Relaxed structures: Cmc21 MoP2(021) on C2/c Y2MoO6(100)

5 cells of MoP2(021) on 2 of Y2MoO6(100), with [5-12] along [001]; the film is strained by +2.5% and −3.4% in the plane and +0.7% along its normal. The learned potential PET-MAD placed the film on the substrate, for up to three pairs of terminations. DFT then relaxed up to 6 Å on each side of the interface, with the rest of the substrate held and the rest of the film rigid, and the same atoms of each slab alone.

The interface (64 Mo, 144 O, 80 P and 48 Y atoms), relaxed in r2SCAN+rVV10:
336
Lattice="10.6698 0 0 0 10.9804 0 0 0 51.2" pbc="T T F"
O 3.603 5.005 6.664
O 8.938 5.005 6.664
O 0.936 5.978 6.666
O 6.271 5.978 6.666
O 0.017 2.882 6.762
O 5.352 2.882 6.762
O 2.686 8.1 6.762
O 8.021 8.1 6.762
Mo 4.388 4.005 7.777
Mo 9.723 4.005 7.777
Mo 1.724 6.979 7.777
Mo 7.059 6.979 7.777
Y 1.41 1.5 7.954
Y 6.745 1.5 7.954
Y 4.078 9.481 7.954
Y 9.413 9.481 7.954
O 3.019 3.053 8.572
O 8.354 3.053 8.572
O 0.352 7.928 8.572
O 5.687 7.928 8.572
O 2.925 0.168 8.781
O 8.26 0.168 8.781
O 0.258 10.813 8.775
O 5.593 10.813 8.775
O 5.158 5.09 9.043
O 10.492 5.09 9.043
O 2.49 5.893 9.044
O 7.825 5.893 9.044
O 0.397 2.539 9.401
O 5.732 2.539 9.401
O 3.063 8.442 9.4
O 8.398 8.442 9.4
Y 1.598 4.097 10.309
Y 6.933 4.097 10.309
Y 4.266 6.885 10.307
Y 9.601 6.885 10.307
Y 4.227 1.208 10.353
Y 9.562 1.208 10.353
Y 1.561 9.774 10.35
Y 6.896 9.774 10.35
O 2.837 2.594 11.454
O 8.172 2.594 11.454
O 0.168 8.388 11.454
O 5.503 8.388 11.454
O 3.375 5.149 11.58
O 8.71 5.149 11.58
O 0.707 5.832 11.58
O 6.042 5.832 11.58
O 0.273 0.193 11.734
O 5.608 0.193 11.734
O 2.94 10.788 11.734
O 8.275 10.788 11.734
O 0.076 3.07 11.978
O 5.411 3.07 11.978
O 2.744 7.911 11.978
O 8.079 7.911 11.978
Mo 4.012 3.936 12.731
Mo 9.347 3.936 12.731
Mo 1.344 7.044 12.731
Mo 6.679 7.044 12.731
Y 1.73 1.275 12.955
Y 7.064 1.275 12.955
Y 4.397 9.706 12.955
Y 9.732 9.706 12.955
O 2.785 3.242 13.892
O 8.119 3.242 13.892
O 0.117 7.738 13.892
O 5.452 7.738 13.892
O 4.827 4.932 13.99
O 10.162 4.932 13.99
O 2.159 6.049 13.99
O 7.494 6.049 13.99
O 3.52 0.559 14.439
O 8.855 0.559 14.439
O 0.852 10.422 14.439
O 6.187 10.422 14.439
O 0.227 2.248 14.537
O 5.562 2.248 14.537
O 2.895 8.732 14.537
O 8.23 8.732 14.537
Y 1.282 4.216 15.474
Y 6.617 4.216 15.474
Y 3.95 6.765 15.474
Y 9.284 6.765 15.474
Mo 4.335 1.554 15.698
Mo 9.67 1.554 15.698
Mo 1.667 9.427 15.698
Mo 7.002 9.427 15.698
O 2.936 2.421 16.451
O 8.27 2.421 16.451
O 0.268 8.56 16.451
O 5.603 8.56 16.451
O 2.734 5.289 16.667
O 8.069 5.289 16.667
O 0.066 5.691 16.667
O 5.401 5.691 16.667
O 4.976 0.342 16.849
O 10.311 0.342 16.849
O 2.309 10.639 16.849
O 7.644 10.639 16.849
O 0.18 2.897 16.956
O 5.515 2.897 16.956
O 2.848 8.083 16.956
O 8.182 8.083 16.956
Y 1.448 1.484 18.086
Y 6.783 1.484 18.086
Y 4.116 4.308 18.086
Y 9.451 4.308 18.086
Y 1.448 6.672 18.086
Y 6.783 6.672 18.086
Y 4.116 9.496 18.086
Y 9.451 9.496 18.086
O 2.717 2.897 19.216
O 8.052 2.897 19.216
O 0.049 8.083 19.216
O 5.384 8.083 19.216
O 3.255 0.342 19.324
O 8.59 0.342 19.324
O 0.588 10.639 19.324
O 5.923 10.639 19.324
O 0.163 5.289 19.506
O 5.498 5.289 19.506
O 2.831 5.691 19.506
O 8.166 5.691 19.506
O 5.296 2.421 19.722
O 10.631 2.421 19.722
O 2.629 8.56 19.722
O 7.964 8.56 19.722
Mo 3.897 1.554 20.475
Mo 9.232 1.554 20.475
Mo 1.23 9.427 20.475
Mo 6.564 9.427 20.475
Y 1.615 4.216 20.699
Y 6.95 4.216 20.699
Y 4.282 6.765 20.699
Y 9.617 6.765 20.699
O 2.67 2.248 21.635
O 8.005 2.248 21.635
O 0.002 8.732 21.635
O 5.337 8.732 21.635
O 4.712 0.559 21.734
O 10.047 0.559 21.734
O 2.045 10.422 21.734
O 7.38 10.422 21.734
O 3.405 4.932 22.183
O 8.74 4.932 22.183
O 0.738 6.049 22.183
O 6.072 6.049 22.183
O 0.113 3.242 22.281
O 5.447 3.242 22.281
O 2.78 7.738 22.281
O 8.115 7.738 22.281
Y 1.167 1.275 23.218
Y 6.502 1.275 23.218
Y 3.835 9.706 23.218
Y 9.17 9.706 23.218
Mo 4.22 3.936 23.442
Mo 9.555 3.936 23.442
Mo 1.553 7.044 23.442
Mo 6.888 7.044 23.442
O 2.837 3.066 24.207
O 8.155 3.078 24.19
O 0.186 7.926 24.236
O 5.51 7.924 24.209
O 2.605 0.183 24.443
O 7.961 0.21 24.412
O 5.28 10.795 24.408
O 10.622 10.766 24.442
O 4.908 5.154 24.548
O 10.214 5.157 24.56
O 2.221 5.831 24.561
O 7.536 5.838 24.573
O 0.069 2.591 24.701
O 5.389 2.581 24.704
O 2.766 8.377 24.719
O 8.103 8.392 24.723
Y 3.977 1.212 25.826
Y 9.35 1.197 25.83
Y 6.635 4.021 25.839
Y 4.003 6.864 25.836
Y 1.322 9.736 25.832
Y 6.687 9.808 25.767
Y 1.323 4.077 25.869
Y 9.368 6.912 25.861
O 7.92 2.58 26.905
O 3.349 4.973 26.899
O 8.451 5.106 26.948
O 5.353 8.355 26.919
O 2.515 2.577 26.958
O 0.478 5.836 27.005
O 5.914 5.824 27.08
O 10.648 8.288 27.077
O 5.322 0.119 27.237
O 10.638 0.073 27.314
O 2.626 10.816 27.32
O 8.005 10.803 27.253
O 2.564 7.874 27.428
O 5.175 2.935 27.525
O 10.502 3.026 27.468
O 7.957 7.913 27.559
Mo 9.084 3.987 28.2
Mo 6.392 7.161 28.17
Y 1.368 1.397 28.325
Y 6.758 1.381 28.275
Mo 3.713 3.788 28.283
Mo 1.21 6.998 28.259
Y 4.089 9.594 28.266
Y 9.409 9.576 28.338
O 2 5.044 28.949
O 4.541 7.322 28.985
O 7.752 3.369 29.319
O 9.787 5.229 29.284
O 2.863 2.615 29.522
O 0.576 8.199 29.539
O 4.501 4.628 29.628
O 6.832 6.582 29.766
P 6.325 9.428 30.33
P 8.421 0.503 30.547
P 10.533 2.705 30.547
P 4.106 7.406 30.541
P 1.869 5.133 30.552
Mo 1.722 7.453 31.14
Mo 8.265 2.874 31.306
Mo 10.308 5.107 31.307
Mo 6.098 0.645 31.399
Mo 4.103 9.639 31.395
Mo 2.025 2.867 31.681
Mo 4.135 5.057 31.654
Mo 10.519 0.641 31.843
Mo 6.303 7.205 31.762
Mo 8.395 9.446 31.825
P 2.368 0.365 31.92
P 4.494 2.518 31.949
P 6.604 4.71 31.995
P 8.761 6.957 31.963
P 0.158 9.169 32.074
P 0.861 6.185 33.117
P 2.977 8.372 33.133
P 7.263 1.796 33.205
P 9.406 3.954 33.186
P 2.412 4.645 33.325
P 4.509 6.817 33.342
P 5.173 10.575 33.279
P 8.745 0.241 33.435
P 0.257 2.429 33.391
P 6.633 9 33.385
P 2.285 0.389 34.144
P 4.422 2.583 34.145
P 6.548 4.762 34.161
P 8.682 6.969 34.151
P 0.142 9.163 34.214
Mo 10.646 0.546 34.988
Mo 2.108 2.75 34.956
Mo 4.236 4.935 34.965
Mo 6.364 7.123 34.969
Mo 8.505 9.315 34.995
Mo 8.664 4.784 35.432
Mo 0.131 6.977 35.432
Mo 2.264 9.175 35.432
Mo 4.393 0.401 35.455
Mo 6.53 2.591 35.452
P 6.832 0.108 35.781
P 8.97 2.307 35.776
P 0.437 4.506 35.763
P 2.567 6.697 35.767
P 4.698 8.887 35.772
P 1.143 1.541 36.91
P 3.277 3.737 36.91
P 5.411 5.933 36.91
P 7.545 8.129 36.91
P 9.679 10.325 36.91
P 4.777 2.188 37.101
P 6.91 4.384 37.101
P 9.044 6.58 37.101
P 0.509 8.776 37.101
P 2.643 10.972 37.101
P 6.798 0.126 37.928
P 8.932 2.322 37.928
P 0.396 4.518 37.928
P 2.53 6.714 37.928
P 4.664 8.91 37.928
Mo 4.473 0.302 38.715
Mo 6.607 2.498 38.715
Mo 8.741 4.694 38.715
Mo 0.205 6.89 38.715
Mo 2.339 9.086 38.715
Mo 8.916 0.149 39.179
Mo 0.38 2.345 39.179
Mo 2.514 4.541 39.179
Mo 4.648 6.737 39.179
Mo 6.782 8.933 39.179
P 2.803 2.057 39.524
P 4.937 4.253 39.524
P 7.071 6.449 39.524
P 9.205 8.646 39.524
P 0.669 10.842 39.524
P 5.662 1.297 40.65
P 7.796 3.494 40.65
P 9.93 5.69 40.65
P 1.394 7.886 40.65
P 3.528 10.082 40.65
P 9.285 1.934 40.888
P 0.749 4.13 40.888
P 2.883 6.326 40.888
P 5.017 8.522 40.888
P 7.151 10.718 40.888
P 2.778 2.081 41.653
P 4.912 4.277 41.653
P 7.046 6.473 41.653
P 9.18 8.669 41.653
P 0.644 10.865 41.653
Mo 8.996 0.059 42.471
Mo 0.46 2.255 42.471
Mo 2.594 4.451 42.471
Mo 4.728 6.647 42.471
Mo 6.862 8.844 42.471
Mo 4.898 2.107 42.877
Mo 7.032 4.303 42.877
Mo 9.166 6.499 42.877
Mo 0.63 8.695 42.877
Mo 2.764 10.892 42.877
P 7.296 1.869 43.175
P 9.43 4.065 43.175
P 0.895 6.261 43.175
P 3.028 8.457 43.175
P 5.162 10.654 43.175
P 2.975 1.842 44.39
P 5.109 4.038 44.39
P 7.243 6.234 44.39
P 9.377 8.43 44.39
P 0.841 10.626 44.39
P 9.995 1.213 44.471
P 1.46 3.409 44.471
P 3.594 5.605 44.471
P 5.727 7.801 44.471
P 7.861 9.998 44.471

The strained slab of Cmc21 MoP2(021) alone (40 Mo and 80 P atoms), relaxed in r2SCAN+rVV10:
120
Lattice="10.6698 0 0 0 10.9804 0 0 0 28" pbc="T T F"
P 8.535 0.562 6.997
P 0 2.758 6.997
P 2.134 4.954 6.997
P 4.267 7.15 6.997
P 6.401 9.346 6.997
Mo 6.266 0.685 7.855
Mo 8.4 2.881 7.855
Mo 10.533 5.077 7.855
Mo 1.998 7.274 7.854
Mo 4.132 9.47 7.854
Mo 10.636 0.622 8.293
Mo 2.1 2.818 8.293
Mo 4.234 5.014 8.293
Mo 6.368 7.211 8.293
Mo 8.502 9.407 8.293
P 2.477 0.294 8.399
P 4.611 2.49 8.399
P 6.745 4.686 8.399
P 8.879 6.882 8.399
P 0.343 9.078 8.399
P 7.4 1.734 9.693
P 9.534 3.93 9.693
P 0.998 6.126 9.693
P 3.132 8.322 9.693
P 5.266 10.518 9.693
P 8.891 0.191 9.883
P 0.355 2.387 9.883
P 2.489 4.583 9.883
P 4.623 6.779 9.883
P 6.757 8.975 9.883
P 2.401 0.323 10.618
P 4.535 2.519 10.618
P 6.669 4.715 10.618
P 8.803 6.911 10.618
P 0.267 9.107 10.618
Mo 0.096 0.481 11.46
Mo 2.23 2.677 11.46
Mo 4.364 4.873 11.46
Mo 6.498 7.069 11.46
Mo 8.632 9.265 11.46
Mo 4.514 0.343 11.924
Mo 6.648 2.539 11.924
Mo 8.782 4.735 11.924
Mo 0.246 6.931 11.924
Mo 2.38 9.127 11.924
P 6.952 0.056 12.262
P 9.086 2.252 12.262
P 0.551 4.448 12.262
P 2.685 6.644 12.262
P 4.819 8.84 12.262
P 1.266 1.484 13.396
P 3.4 3.68 13.396
P 5.534 5.876 13.396
P 7.668 8.072 13.396
P 9.802 10.268 13.396
P 4.899 2.131 13.587
P 7.033 4.327 13.587
P 9.167 6.523 13.587
P 0.631 8.719 13.587
P 2.765 10.915 13.587
P 6.921 0.069 14.414
P 9.055 2.265 14.414
P 0.519 4.461 14.414
P 2.653 6.657 14.414
P 4.787 8.853 14.414
Mo 4.596 0.245 15.201
Mo 6.73 2.441 15.201
Mo 8.864 4.637 15.201
Mo 0.328 6.833 15.201
Mo 2.462 9.029 15.201
Mo 9.039 0.092 15.665
Mo 0.503 2.288 15.665
Mo 2.637 4.484 15.665
Mo 4.771 6.68 15.665
Mo 6.905 8.876 15.665
P 2.926 2 16.01
P 5.06 4.196 16.01
P 7.194 6.393 16.01
P 9.328 8.589 16.01
P 0.792 10.785 16.01
P 5.785 1.24 17.136
P 7.919 3.437 17.136
P 10.053 5.633 17.136
P 1.517 7.829 17.136
P 3.651 10.025 17.136
P 9.408 1.877 17.374
P 0.872 4.073 17.374
P 3.006 6.269 17.374
P 5.14 8.465 17.374
P 7.274 10.661 17.374
P 2.901 2.024 18.139
P 5.035 4.22 18.139
P 7.169 6.416 18.139
P 9.303 8.612 18.139
P 0.767 10.808 18.139
Mo 9.119 0.002 18.957
Mo 0.583 2.198 18.957
Mo 2.717 4.394 18.957
Mo 4.851 6.59 18.957
Mo 6.985 8.787 18.957
Mo 5.021 2.05 19.363
Mo 7.155 4.246 19.363
Mo 9.289 6.442 19.363
Mo 0.753 8.638 19.363
Mo 2.887 10.835 19.363
P 7.419 1.812 19.661
P 9.553 4.008 19.661
P 1.017 6.204 19.661
P 3.151 8.4 19.661
P 5.285 10.597 19.661
P 3.098 1.785 20.876
P 5.231 3.981 20.876
P 7.365 6.177 20.876
P 9.499 8.373 20.876
P 0.964 10.569 20.876
P 10.118 1.156 20.957
P 1.582 3.352 20.957
P 3.716 5.548 20.957
P 5.85 7.744 20.957
P 7.984 9.941 20.957
